Relaxed structures from a DFT study of these cases:
- atomic O on the Si-terminated TaSi2(10-12) surface; 1.0 O atoms/nm²
- subsurface interstitial O under the Si-terminated TaSi2(10-12) surface; 1.0 O atoms/nm²
- inward diffusion of O at the Si-terminated TaSi2(10-12) surface; 1.0 O atoms/nm²
- outward diffusion of O at the Si-terminated TaSi2(10-12) surface; 1.0 O atoms/nm²
- the transition state for diffusion of O into the Si-terminated TaSi2(10-12) surface; 1.0 O atoms/nm²

They can include metastable forms, forms that only their symmetry keeps from distorting, and reference structures, such as a clean host or a free molecule. Many lattices were held, and may come from another functional. Learned potentials proposed many of the starting structures, and made any amorphous part.

A slab (1 O, 52 Si and 24 Ta atoms), relaxed in rev-vdW-DF2 with the first 24 atoms held:
77
Lattice="9.6002 0 0 0 10.607 0 0 0 23.9" pbc="T T F"
Si 1.147 6.573 5.538
Si 5.947 6.573 5.538
Si 3.547 10.157 5.5
Si 8.347 10.157 5.5
Si 2.4 2.47 5.988
Si 7.2 2.47 5.988
Si 3.654 5.536 6.361
Si 8.454 5.536 6.361
Ta 1.2 9.047 6.38
Ta 6 9.047 6.38
Ta 0 1.433 6.81
Ta 4.8 1.433 6.81
Ta 1.2 4.425 7.24
Ta 6 4.425 7.24
Si 3.654 7.937 7.259
Si 8.454 7.937 7.259
Si 2.4 0.395 7.632
Si 7.2 0.395 7.632
Si 3.547 3.315 8.12
Si 8.347 3.315 8.12
Si 1.147 6.899 8.082
Si 5.947 6.899 8.082
Si 0 9.819 8.569
Si 4.8 9.819 8.569
Si 1.259 2.268 8.925
Si 6.051 2.266 8.927
Ta 3.585 5.792 8.981
Ta 8.386 5.79 8.974
Ta 2.389 8.768 9.411
Ta 7.192 8.77 9.411
Ta 3.598 1.165 9.825
Ta 8.399 1.161 9.844
Si 1.243 4.675 9.824
Si 6.039 4.676 9.825
Si 4.79 7.749 10.217
Si 9.593 7.749 10.227
Si 5.933 0.05 10.719
Si 1.14 0.053 10.7
Si 3.551 3.656 10.691
Si 8.337 3.65 10.689
Si 2.363 6.579 11.154
Si 7.183 6.564 11.156
Ta 1.205 2.545 11.541
Ta 6.002 2.542 11.546
Si 3.646 9.635 11.549
Si 8.438 9.617 11.562
Ta 9.597 5.539 11.971
Ta 4.799 5.567 11.974
Si 3.669 1.431 12.425
Si 8.45 1.441 12.438
Ta 1.169 8.525 12.441
Ta 5.979 8.519 12.402
Si 2.386 4.522 12.785
Si 7.166 4.512 12.787
Si 1.163 0.396 13.247
Si 5.927 0.366 13.338
Si 3.512 7.42 13.276
Si 8.323 7.4 13.295
Si 0.019 3.322 13.759
Si 4.805 3.28 13.808
Ta 3.568 9.871 14.121
Ta 8.353 9.912 14.142
Si 1.182 6.399 14.279
Si 5.984 6.424 14.308
Ta 2.408 2.329 14.481
Ta 7.204 2.268 14.537
Ta 8.393 5.24 14.915
Ta 3.597 5.259 14.919
Si 5.985 8.892 15.036
Si 1.17 9.024 15.142
Si 4.83 1.29 15.369
Si 0.598 0.823 15.57
O 8.463 0.953 15.607
Si 1.166 4.345 15.718
Si 5.969 4.332 15.716
Si 3.821 7.697 15.675
Si 8.765 7.667 15.694

A slab (1 O, 52 Si and 24 Ta atoms), relaxed in rev-vdW-DF2 with the first 24 atoms held:
77
Lattice="9.6002 0 0 0 10.607 0 0 0 23.9" pbc="T T F"
Si 1.147 6.573 5.538
Si 5.947 6.573 5.538
Si 3.547 10.157 5.5
Si 8.347 10.157 5.5
Si 2.4 2.47 5.988
Si 7.2 2.47 5.988
Si 3.654 5.536 6.361
Si 8.454 5.536 6.361
Ta 1.2 9.047 6.38
Ta 6 9.047 6.38
Ta 0 1.433 6.81
Ta 4.8 1.433 6.81
Ta 1.2 4.425 7.24
Ta 6 4.425 7.24
Si 3.654 7.937 7.259
Si 8.454 7.937 7.259
Si 2.4 0.395 7.632
Si 7.2 0.395 7.632
Si 3.547 3.315 8.12
Si 8.347 3.315 8.12
Si 1.147 6.899 8.082
Si 5.947 6.899 8.082
Si 0 9.819 8.569
Si 4.8 9.819 8.569
Si 1.252 2.262 8.921
Si 6.055 2.264 8.928
Ta 3.586 5.788 8.982
Ta 8.388 5.788 8.976
Ta 2.391 8.768 9.414
Ta 7.188 8.772 9.412
Ta 3.59 1.161 9.831
Ta 8.399 1.161 9.831
Si 1.243 4.667 9.825
Si 6.041 4.673 9.826
Si 9.593 7.75 10.22
Si 4.788 7.751 10.219
Si 1.135 0.042 10.726
Si 5.931 0.053 10.72
Si 3.548 3.648 10.698
Si 8.345 3.652 10.679
Si 7.175 6.575 11.147
Si 2.381 6.565 11.167
Ta 1.213 2.524 11.527
Ta 6.003 2.538 11.551
Si 3.641 9.63 11.562
Si 8.446 9.626 11.56
Ta 4.799 5.569 11.966
Ta 9.598 5.57 11.958
Si 3.654 1.431 12.432
Si 8.473 1.42 12.431
Ta 1.17 8.508 12.43
Ta 5.968 8.516 12.415
Si 2.369 4.509 12.804
Si 7.174 4.53 12.778
Si 5.974 0.359 13.33
Si 3.522 7.396 13.312
Si 8.317 7.419 13.275
Si 1.16 0.377 13.386
Si 9.57 3.336 13.663
Si 4.813 3.287 13.774
Ta 3.577 9.873 14.137
Ta 8.37 9.882 14.137
Si 1.169 6.387 14.305
Si 5.977 6.432 14.311
Ta 2.408 2.323 14.519
Ta 7.191 2.328 14.466
Ta 8.391 5.259 14.917
Ta 3.581 5.198 14.96
Si 1.229 8.867 15.062
Si 5.983 8.909 15.055
Si 4.888 1.245 15.331
Si 9.577 1.352 15.369
Si 5.983 4.351 15.72
Si 3.893 7.643 15.719
Si 8.646 7.705 15.675
Si 0.652 3.753 15.976
O 2.377 3.852 16.089

A slab (1 O, 52 Si and 24 Ta atoms), relaxed in rev-vdW-DF2 with the first 24 atoms held:
77
Lattice="9.6002 0 0 0 10.607 0 0 0 23.9" pbc="T T F"
Si 1.147 6.573 5.538
Si 5.947 6.573 5.538
Si 3.547 10.157 5.5
Si 8.347 10.157 5.5
Si 2.4 2.47 5.988
Si 7.2 2.47 5.988
Si 3.654 5.536 6.361
Si 8.454 5.536 6.361
Ta 1.2 9.047 6.38
Ta 6 9.047 6.38
Ta 0 1.433 6.81
Ta 4.8 1.433 6.81
Ta 1.2 4.425 7.24
Ta 6 4.425 7.24
Si 3.654 7.937 7.259
Si 8.454 7.937 7.259
Si 2.4 0.395 7.632
Si 7.2 0.395 7.632
Si 3.547 3.315 8.12
Si 8.347 3.315 8.12
Si 1.147 6.899 8.082
Si 5.947 6.899 8.082
Si 0 9.819 8.569
Si 4.8 9.819 8.569
Si 1.25 2.263 8.934
Si 6.05 2.264 8.928
Ta 3.589 5.795 8.984
Ta 8.388 5.794 8.982
Ta 2.393 8.764 9.419
Ta 7.2 8.765 9.419
Ta 3.603 1.158 9.819
Ta 8.392 1.152 9.826
Si 1.244 4.679 9.818
Si 6.049 4.677 9.817
Si 4.799 7.759 10.236
Si 0.006 7.758 10.259
Si 5.947 0.049 10.704
Si 1.144 0.051 10.716
Si 3.538 3.645 10.667
Si 8.338 3.643 10.669
Si 2.36 6.599 11.156
Si 7.177 6.583 11.171
Ta 5.988 2.547 11.544
Si 3.657 9.652 11.538
Ta 1.182 2.549 11.559
Si 8.45 9.634 11.567
Ta 9.575 5.55 11.947
Ta 4.79 5.534 11.956
Si 3.672 1.437 12.418
Si 8.439 1.448 12.418
Ta 5.989 8.522 12.476
Ta 1.214 8.551 12.556
Si 2.396 4.486 12.779
Si 7.187 4.495 12.773
Si 5.964 0.41 13.25
Si 1.085 0.449 13.253
Si 3.593 7.389 13.259
Si 8.36 7.413 13.339
Si 9.589 3.237 13.822
Si 4.773 3.285 13.804
Ta 3.536 9.885 14.082
Ta 8.337 9.882 14.146
Si 1.125 6.189 14.176
Si 6.017 6.344 14.226
Ta 2.398 2.27 14.488
Ta 7.175 2.307 14.486
O 1.753 9.109 14.784
Ta 8.366 5.195 14.939
Ta 3.567 5.275 14.931
Si 5.964 9.291 15.182
Si 0.028 1.242 15.343
Si 4.884 1.18 15.348
Si 5.934 4.322 15.715
Si 4.344 7.639 15.67
Si 1.139 4.236 15.751
Si 8.638 7.64 15.75
Si 1.537 7.832 15.878

A slab (1 O, 52 Si and 24 Ta atoms), relaxed in rev-vdW-DF2 with the first 24 atoms held:
77
Lattice="9.6002 0 0 0 10.607 0 0 0 23.9" pbc="T T F"
Si 1.147 6.573 5.538
Si 5.947 6.573 5.538
Si 3.547 10.157 5.5
Si 8.347 10.157 5.5
Si 2.4 2.47 5.988
Si 7.2 2.47 5.988
Si 3.654 5.536 6.361
Si 8.454 5.536 6.361
Ta 1.2 9.047 6.38
Ta 6 9.047 6.38
Ta 0 1.433 6.81
Ta 4.8 1.433 6.81
Ta 1.2 4.425 7.24
Ta 6 4.425 7.24
Si 3.654 7.937 7.259
Si 8.454 7.937 7.259
Si 2.4 0.395 7.632
Si 7.2 0.395 7.632
Si 3.547 3.315 8.12
Si 8.347 3.315 8.12
Si 1.147 6.899 8.082
Si 5.947 6.899 8.082
Si 0 9.819 8.569
Si 4.8 9.819 8.569
Si 1.257 2.272 8.925
Si 6.051 2.265 8.927
Ta 3.586 5.791 8.985
Ta 8.391 5.788 8.984
Ta 2.386 8.766 9.409
Ta 7.189 8.768 9.409
Ta 3.599 1.162 9.824
Ta 8.39 1.159 9.829
Si 1.238 4.685 9.832
Si 6.044 4.674 9.831
Si 4.792 7.747 10.221
Si 9.595 7.757 10.219
Si 5.934 0.048 10.714
Si 1.134 0.056 10.697
Si 3.555 3.652 10.696
Si 8.356 3.654 10.7
Si 2.379 6.578 11.166
Si 7.194 6.57 11.17
Ta 1.206 2.539 11.539
Ta 6.01 2.533 11.542
Si 3.65 9.624 11.548
Si 8.436 9.624 11.559
Ta 0.013 5.555 12.012
Ta 4.804 5.57 11.984
Si 3.68 1.419 12.428
Si 8.462 1.426 12.429
Ta 1.182 8.537 12.4
Ta 5.969 8.505 12.407
Si 2.396 4.479 12.798
Si 7.169 4.504 12.782
Si 1.171 0.417 13.221
Si 5.974 0.358 13.321
Si 3.465 7.392 13.335
Si 8.338 7.412 13.301
Si 4.807 3.249 13.809
Si 0.016 3.273 13.788
Ta 3.57 9.869 14.117
Ta 8.375 9.86 14.143
Si 5.984 6.419 14.3
Si 1.241 6.375 14.416
Ta 2.404 2.276 14.497
Ta 7.206 2.298 14.491
Ta 3.619 5.218 14.928
Ta 8.366 5.195 14.916
Si 5.994 8.961 15.048
Si 1.2 9.275 15.072
Si 0.084 1.231 15.337
Si 4.906 1.225 15.356
Si 1.162 4.301 15.721
Si 5.972 4.322 15.722
O 0.907 7.648 15.742
Si 8.652 7.627 15.712
Si 4.054 7.665 15.708

A slab (1 O, 52 Si and 24 Ta atoms), relaxed in rev-vdW-DF2 with the first 24 atoms held:
77
Lattice="9.6002 0 0 0 10.607 0 0 0 23.9" pbc="T T F"
Si 1.147 6.573 5.538
Si 5.947 6.573 5.538
Si 3.547 10.157 5.5
Si 8.347 10.157 5.5
Si 2.4 2.47 5.988
Si 7.2 2.47 5.988
Si 3.654 5.536 6.361
Si 8.454 5.536 6.361
Ta 1.2 9.047 6.38
Ta 6 9.047 6.38
Ta 0 1.433 6.81
Ta 4.8 1.433 6.81
Ta 1.2 4.425 7.24
Ta 6 4.425 7.24
Si 3.654 7.937 7.259
Si 8.454 7.937 7.259
Si 2.4 0.395 7.632
Si 7.2 0.395 7.632
Si 3.547 3.315 8.12
Si 8.347 3.315 8.12
Si 1.147 6.899 8.082
Si 5.947 6.899 8.082
Si 0 9.819 8.569
Si 4.8 9.819 8.569
Si 1.259 2.265 8.926
Si 6.058 2.264 8.935
Ta 3.601 5.779 8.973
Ta 8.392 5.788 8.984
Ta 2.382 8.782 9.405
Ta 7.191 8.763 9.417
Ta 3.596 1.161 9.827
Ta 8.392 1.165 9.83
Si 1.228 4.674 9.833
Si 6.045 4.671 9.831
Si 4.787 7.757 10.206
Si 9.593 7.765 10.231
Si 1.132 0.067 10.691
Si 5.94 0.057 10.72
Si 3.566 3.639 10.683
Si 8.352 3.661 10.709
Si 2.403 6.581 11.084
Si 7.181 6.565 11.153
Si 3.643 9.648 11.54
Ta 1.197 2.541 11.552
Ta 6.008 2.542 11.562
Si 8.449 9.643 11.555
Ta 0.028 5.614 12.043
Ta 4.798 5.558 11.99
Si 3.678 1.427 12.431
Si 8.46 1.44 12.435
Ta 1.183 8.501 12.422
Ta 5.965 8.512 12.401
Si 2.461 4.415 12.775
Si 7.172 4.514 12.815
Si 3.607 7.435 13.248
Si 5.946 0.347 13.349
Si 1.147 0.397 13.257
Si 8.196 7.406 13.323
O 1.19 6.693 13.536
Si 4.794 3.253 13.822
Si 9.584 3.344 13.786
Ta 3.52 9.859 14.136
Ta 8.37 9.865 14.14
Si 5.955 6.459 14.375
Ta 2.389 2.283 14.497
Ta 7.19 2.281 14.502
Ta 3.586 5.245 14.955
Ta 8.336 5.251 14.994
Si 5.945 8.937 15.057
Si 1.127 9.223 15.148
Si 1.16 6.572 15.246
Si 0.051 1.267 15.333
Si 4.853 1.263 15.375
Si 5.941 4.335 15.723
Si 3.738 7.692 15.697
Si 8.573 7.712 15.746
Si 1.13 4.21 15.767

A slab (1 O, 52 Si and 24 Ta atoms), relaxed in rev-vdW-DF2 with the first 24 atoms held:
77
Lattice="9.6002 0 0 0 10.607 0 0 0 23.9" pbc="T T F"
Si 1.147 6.573 5.538
Si 5.947 6.573 5.538
Si 3.547 10.157 5.5
Si 8.347 10.157 5.5
Si 2.4 2.47 5.988
Si 7.2 2.47 5.988
Si 3.654 5.536 6.361
Si 8.454 5.536 6.361
Ta 1.2 9.047 6.38
Ta 6 9.047 6.38
Ta 0 1.433 6.81
Ta 4.8 1.433 6.81
Ta 1.2 4.425 7.24
Ta 6 4.425 7.24
Si 3.654 7.937 7.259
Si 8.454 7.937 7.259
Si 2.4 0.395 7.632
Si 7.2 0.395 7.632
Si 3.547 3.315 8.12
Si 8.347 3.315 8.12
Si 1.147 6.899 8.082
Si 5.947 6.899 8.082
Si 0 9.819 8.569
Si 4.8 9.819 8.569
Si 1.25 2.264 8.926
Si 6.054 2.263 8.923
Ta 3.587 5.792 8.976
Ta 8.384 5.792 8.981
Ta 2.39 8.77 9.41
Ta 7.188 8.772 9.417
Ta 3.592 1.156 9.833
Ta 8.398 1.162 9.824
Si 1.243 4.676 9.83
Si 6.048 4.673 9.822
Si 4.799 7.756 10.243
Si 9.588 7.752 10.22
Si 1.131 0.046 10.722
Si 5.937 0.046 10.726
Si 3.542 3.646 10.679
Si 8.36 3.653 10.682
Si 2.382 6.578 11.157
Si 7.17 6.589 11.162
Ta 1.21 2.532 11.545
Ta 6.018 2.535 11.533
Si 3.63 9.629 11.563
Si 8.449 9.633 11.555
Ta 4.798 5.547 11.959
Ta 9.594 5.568 11.981
Si 3.671 1.421 12.44
Si 8.49 1.419 12.427
Ta 1.166 8.507 12.419
Ta 5.962 8.535 12.483
Si 2.364 4.503 12.776
Si 7.193 4.509 12.776
Si 1.192 0.355 13.347
Si 5.971 0.414 13.267
Si 3.511 7.394 13.314
Si 8.297 7.415 13.317
Si 4.801 3.343 13.682
Si 0.003 3.275 13.806
Ta 3.591 9.856 14.145
Ta 8.368 9.881 14.13
Si 5.995 6.352 14.236
Si 1.191 6.427 14.31
Ta 2.417 2.323 14.491
Ta 7.207 2.313 14.458
Ta 3.603 5.223 14.893
Ta 8.399 5.242 14.919
Si 1.217 8.926 15.075
Si 0.092 1.261 15.347
Si 6.039 9.026 15.294
Si 4.847 1.397 15.39
Si 5.965 4.277 15.695
Si 1.172 4.351 15.707
Si 4.154 7.574 15.696
Si 8.753 7.673 15.706
O 4.905 10.316 15.885

A slab (1 O, 52 Si and 24 Ta atoms), relaxed in rev-vdW-DF2 with the first 24 atoms held:
77
Lattice="9.6002 0 0 0 10.607 0 0 0 23.9" pbc="T T F"
Si 1.147 6.573 5.538
Si 5.947 6.573 5.538
Si 3.547 10.157 5.5
Si 8.347 10.157 5.5
Si 2.4 2.47 5.988
Si 7.2 2.47 5.988
Si 3.654 5.536 6.361
Si 8.454 5.536 6.361
Ta 1.2 9.047 6.38
Ta 6 9.047 6.38
Ta 0 1.433 6.81
Ta 4.8 1.433 6.81
Ta 1.2 4.425 7.24
Ta 6 4.425 7.24
Si 3.654 7.937 7.259
Si 8.454 7.937 7.259
Si 2.4 0.395 7.632
Si 7.2 0.395 7.632
Si 3.547 3.315 8.12
Si 8.347 3.315 8.12
Si 1.147 6.899 8.082
Si 5.947 6.899 8.082
Si 0 9.819 8.569
Si 4.8 9.819 8.569
Si 1.256 2.259 8.899
Si 6.049 2.262 8.936
Ta 3.585 5.791 8.994
Ta 8.381 5.794 8.975
Ta 2.392 8.762 9.409
Ta 7.188 8.776 9.412
Ta 3.587 1.165 9.843
Ta 8.406 1.168 9.829
Si 1.235 4.666 9.829
Si 6.046 4.676 9.825
Si 0.003 7.767 10.208
Si 4.789 7.757 10.219
Si 1.134 0.02 10.707
Si 5.934 0.064 10.722
Si 3.538 3.661 10.706
Si 8.297 3.663 10.664
Si 2.373 6.54 11.195
Si 7.193 6.575 11.168
Ta 1.214 2.466 11.459
Si 3.644 9.647 11.548
Ta 5.974 2.555 11.561
Si 8.438 9.649 11.56
Ta 4.846 5.578 11.972
Ta 9.579 5.586 12.006
Si 8.45 1.435 12.44
Ta 1.164 8.53 12.427
Ta 5.967 8.517 12.411
Si 3.664 1.448 12.479
Si 2.457 4.513 12.828
Si 7.22 4.493 12.853
O 0.682 3.816 12.953
Si 1.151 0.422 13.34
Si 5.959 0.362 13.35
Si 3.524 7.411 13.272
Si 8.299 7.428 13.311
Si 4.812 3.28 13.836
Ta 3.569 9.871 14.124
Ta 8.369 9.882 14.14
Si 5.971 6.456 14.335
Si 1.139 6.491 14.377
Ta 7.208 2.305 14.507
Si 9.59 3.205 14.472
Ta 2.48 2.255 14.655
Ta 3.584 5.26 14.949
Ta 8.348 5.343 15.056
Si 1.214 8.918 15.062
Si 5.983 8.919 15.05
Si 4.858 1.291 15.375
Si 0.179 1.035 15.493
Si 5.954 4.372 15.732
Si 3.855 7.697 15.677
Si 8.667 7.765 15.732
Si 1.238 4.569 15.942

A slab (1 O, 52 Si and 24 Ta atoms), relaxed in rev-vdW-DF2 with the first 24 atoms held:
77
Lattice="9.6002 0 0 0 10.607 0 0 0 23.9" pbc="T T F"
Si 1.147 6.573 5.538
Si 5.947 6.573 5.538
Si 3.547 10.157 5.5
Si 8.347 10.157 5.5
Si 2.4 2.47 5.988
Si 7.2 2.47 5.988
Si 3.654 5.536 6.361
Si 8.454 5.536 6.361
Ta 1.2 9.047 6.38
Ta 6 9.047 6.38
Ta 0 1.433 6.81
Ta 4.8 1.433 6.81
Ta 1.2 4.425 7.24
Ta 6 4.425 7.24
Si 3.654 7.937 7.259
Si 8.454 7.937 7.259
Si 2.4 0.395 7.632
Si 7.2 0.395 7.632
Si 3.547 3.315 8.12
Si 8.347 3.315 8.12
Si 1.147 6.899 8.082
Si 5.947 6.899 8.082
Si 0 9.819 8.569
Si 4.8 9.819 8.569
Si 1.252 2.259 8.948
Si 6.051 2.265 8.935
Ta 3.599 5.781 8.978
Ta 8.382 5.786 8.974
Ta 2.384 8.78 9.416
Ta 7.184 8.765 9.4
Ta 8.393 1.153 9.811
Si 1.253 4.67 9.833
Si 6.041 4.673 9.825
Ta 3.586 1.158 9.85
Si 0.008 7.729 10.191
Si 4.782 7.757 10.213
Si 5.908 0.043 10.719
Si 3.522 3.66 10.722
Si 8.35 3.669 10.667
Si 1.106 0.065 10.755
Si 2.399 6.559 11.152
Si 7.177 6.57 11.151
Si 8.472 9.538 11.525
Ta 1.208 2.544 11.574
Ta 5.977 2.555 11.563
Si 3.641 9.636 11.564
Ta 0.014 5.62 11.941
Ta 4.814 5.565 11.978
Si 8.153 1.206 12.347
Ta 1.171 8.501 12.414
Ta 5.974 8.516 12.404
Si 3.659 1.444 12.463
Si 7.217 4.535 12.801
O 9.136 2.503 12.919
Si 2.328 4.515 12.853
Si 3.538 7.412 13.288
Si 8.314 7.391 13.303
Si 1.25 0.311 13.423
Si 5.927 0.322 13.421
Si 4.799 3.3 13.809
Ta 8.37 9.854 14.113
Ta 3.593 9.862 14.153
Si 1.18 6.393 14.27
Si 6.003 6.423 14.297
Si 0.078 3.229 14.417
Ta 7.175 2.325 14.484
Ta 2.455 2.31 14.583
Ta 3.625 5.273 14.946
Ta 8.393 5.283 14.986
Si 1.249 8.816 15.058
Si 6.045 8.874 15.06
Si 4.882 1.32 15.391
Si 0.108 1.062 15.466
Si 5.982 4.355 15.729
Si 3.964 7.695 15.704
Si 8.74 7.719 15.719
Si 1.334 4.559 15.935

A slab (1 O, 52 Si and 24 Ta atoms), relaxed in rev-vdW-DF2 with the first 24 atoms held:
77
Lattice="9.6002 0 0 0 10.607 0 0 0 23.9" pbc="T T F"
Si 1.147 6.573 5.538
Si 5.947 6.573 5.538
Si 3.547 10.157 5.5
Si 8.347 10.157 5.5
Si 2.4 2.47 5.988
Si 7.2 2.47 5.988
Si 3.654 5.536 6.361
Si 8.454 5.536 6.361
Ta 1.2 9.047 6.38
Ta 6 9.047 6.38
Ta 0 1.433 6.81
Ta 4.8 1.433 6.81
Ta 1.2 4.425 7.24
Ta 6 4.425 7.24
Si 3.654 7.937 7.259
Si 8.454 7.937 7.259
Si 2.4 0.395 7.632
Si 7.2 0.395 7.632
Si 3.547 3.315 8.12
Si 8.347 3.315 8.12
Si 1.147 6.899 8.082
Si 5.947 6.899 8.082
Si 0 9.819 8.569
Si 4.8 9.819 8.569
Si 6.025 2.247 8.945
Si 1.206 2.267 8.985
Ta 3.589 5.791 8.975
Ta 8.387 5.784 9.003
Ta 2.395 8.779 9.408
Ta 7.188 8.77 9.41
Ta 8.37 1.105 9.833
Si 1.291 4.735 9.796
Si 5.965 4.73 9.833
Ta 3.574 1.155 9.855
Si 4.792 7.765 10.22
Si 9.591 7.78 10.201
Si 8.086 3.608 10.526
Si 1.133 0.031 10.73
Si 5.927 0.045 10.743
Si 3.539 3.657 10.724
Si 7.167 6.537 11.179
Si 2.425 6.589 11.166
Ta 1.27 2.47 11.636
Ta 6.004 2.542 11.59
Si 3.644 9.623 11.572
Si 8.429 9.613 11.577
O 9.275 3.743 11.709
Ta 4.783 5.586 12.006
Ta 0.052 5.724 11.979
Ta 1.158 8.499 12.435
Ta 5.969 8.5 12.431
Si 3.711 1.406 12.471
Si 8.456 1.36 12.471
Si 2.395 4.541 12.844
Si 7.069 4.545 12.928
Si 3.527 7.42 13.329
Si 8.303 7.421 13.341
Si 1.168 0.33 13.409
Si 5.971 0.336 13.373
Si 4.796 3.274 13.853
Si 9.597 3.121 14.214
Ta 3.585 9.867 14.158
Ta 8.383 9.859 14.172
Si 1.173 6.412 14.332
Si 5.975 6.445 14.367
Ta 2.399 2.296 14.504
Ta 7.192 2.283 14.518
Ta 3.606 5.266 14.974
Ta 8.412 5.255 14.987
Si 1.247 8.861 15.083
Si 6.001 8.926 15.088
Si 4.885 1.245 15.389
Si 0.155 1.069 15.523
Si 5.993 4.355 15.747
Si 3.891 7.692 15.735
Si 8.753 7.683 15.736
Si 1.247 4.439 15.823

A slab (1 O, 52 Si and 24 Ta atoms), relaxed in rev-vdW-DF2 with the first 24 atoms held:
77
Lattice="9.6002 0 0 0 10.607 0 0 0 23.9" pbc="T T F"
Si 1.147 6.573 5.538
Si 5.947 6.573 5.538
Si 3.547 10.157 5.5
Si 8.347 10.157 5.5
Si 2.4 2.47 5.988
Si 7.2 2.47 5.988
Si 3.654 5.536 6.361
Si 8.454 5.536 6.361
Ta 1.2 9.047 6.38
Ta 6 9.047 6.38
Ta 0 1.433 6.81
Ta 4.8 1.433 6.81
Ta 1.2 4.425 7.24
Ta 6 4.425 7.24
Si 3.654 7.937 7.259
Si 8.454 7.937 7.259
Si 2.4 0.395 7.632
Si 7.2 0.395 7.632
Si 3.547 3.315 8.12
Si 8.347 3.315 8.12
Si 1.147 6.899 8.082
Si 5.947 6.899 8.082
Si 0 9.819 8.569
Si 4.8 9.819 8.569
Si 1.251 2.266 8.928
Si 6.055 2.262 8.931
Ta 3.587 5.787 8.984
Ta 8.387 5.786 8.976
Ta 2.387 8.762 9.419
Ta 7.191 8.767 9.411
Ta 3.585 1.161 9.841
Ta 8.407 1.161 9.819
Si 1.24 4.668 9.823
Si 6.047 4.676 9.824
Si 4.789 7.753 10.224
Si 9.582 7.756 10.224
Si 5.937 0.058 10.708
Si 3.552 3.651 10.689
Si 8.339 3.656 10.68
Si 1.151 0.038 10.765
Si 2.365 6.581 11.155
Si 7.186 6.576 11.167
Ta 1.198 2.539 11.548
Ta 5.99 2.549 11.548
Si 3.653 9.637 11.549
Si 8.45 9.653 11.539
Ta 4.798 5.557 11.975
Ta 9.595 5.557 11.97
Si 3.613 1.415 12.443
Si 8.418 1.455 12.408
Ta 5.994 8.53 12.409
Ta 1.193 8.51 12.465
Si 2.39 4.501 12.774
Si 7.184 4.527 12.787
Si 5.981 0.403 13.306
Si 3.537 7.372 13.293
Si 8.383 7.417 13.293
Si 0.969 0.466 13.42
Si 4.801 3.243 13.801
Si 0.002 3.279 13.805
Ta 3.741 9.828 14.14
Ta 8.253 9.895 14.101
Si 1.219 6.331 14.253
Si 5.947 6.358 14.314
O 1.704 9.631 14.347
Ta 2.396 2.321 14.502
Ta 7.206 2.331 14.497
Ta 3.6 5.188 14.928
Ta 8.399 5.241 14.933
Si 5.881 8.732 15.066
Si 0.711 8.483 15.282
Si 4.883 1.261 15.35
Si 9.549 1.351 15.422
Si 1.144 4.325 15.748
Si 5.964 4.32 15.738
Si 3.565 7.607 15.742
Si 7.93 7.638 15.724

A slab (1 O, 52 Si and 24 Ta atoms), relaxed in rev-vdW-DF2 with the first 24 atoms held:
77
Lattice="9.6002 0 0 0 10.607 0 0 0 23.9" pbc="T T F"
Si 1.147 6.573 5.538
Si 5.947 6.573 5.538
Si 3.547 10.157 5.5
Si 8.347 10.157 5.5
Si 2.4 2.47 5.988
Si 7.2 2.47 5.988
Si 3.654 5.536 6.361
Si 8.454 5.536 6.361
Ta 1.2 9.047 6.38
Ta 6 9.047 6.38
Ta 0 1.433 6.81
Ta 4.8 1.433 6.81
Ta 1.2 4.425 7.24
Ta 6 4.425 7.24
Si 3.654 7.937 7.259
Si 8.454 7.937 7.259
Si 2.4 0.395 7.632
Si 7.2 0.395 7.632
Si 3.547 3.315 8.12
Si 8.347 3.315 8.12
Si 1.147 6.899 8.082
Si 5.947 6.899 8.082
Si 0 9.819 8.569
Si 4.8 9.819 8.569
Si 1.253 2.262 8.931
Si 6.055 2.268 8.926
Ta 3.592 5.793 8.982
Ta 8.385 5.792 8.982
Ta 2.394 8.769 9.411
Ta 7.192 8.764 9.42
Ta 3.601 1.158 9.828
Ta 8.39 1.156 9.828
Si 1.247 4.672 9.819
Si 6.04 4.674 9.826
Si 4.799 7.762 10.243
Si 9.588 7.758 10.21
Si 5.934 0.036 10.727
Si 1.129 0.056 10.715
Si 8.359 3.643 10.668
Si 3.544 3.655 10.687
Si 2.381 6.573 11.162
Si 7.167 6.575 11.175
Ta 1.199 2.542 11.546
Ta 6.007 2.531 11.545
Si 3.633 9.647 11.56
Si 8.447 9.64 11.561
Ta 4.798 5.549 11.988
Ta 0.003 5.556 11.956
Si 3.655 1.442 12.42
Si 8.46 1.435 12.424
Ta 1.16 8.515 12.405
Ta 5.951 8.513 12.507
Si 7.222 4.488 12.749
Si 2.37 4.527 12.785
Si 3.524 7.439 13.246
Si 1.163 0.375 13.317
Si 5.945 0.413 13.274
Si 8.346 7.413 13.261
Si 0.003 3.252 13.807
Si 4.804 3.294 13.777
Ta 3.523 9.908 14.139
Ta 8.404 9.888 14.154
Si 6.006 6.12 14.305
Si 1.154 6.414 14.304
Ta 2.401 2.319 14.482
Ta 7.189 2.297 14.5
O 5.923 7.745 14.748
Ta 3.552 5.205 14.944
Ta 8.407 5.202 14.908
Si 1.143 8.867 15.043
Si 5.976 9.402 15.177
Si 4.821 1.329 15.34
Si 0.104 1.258 15.359
Si 1.158 4.316 15.736
Si 8.675 7.641 15.677
Si 3.278 7.666 15.656
Si 5.911 4.242 15.817
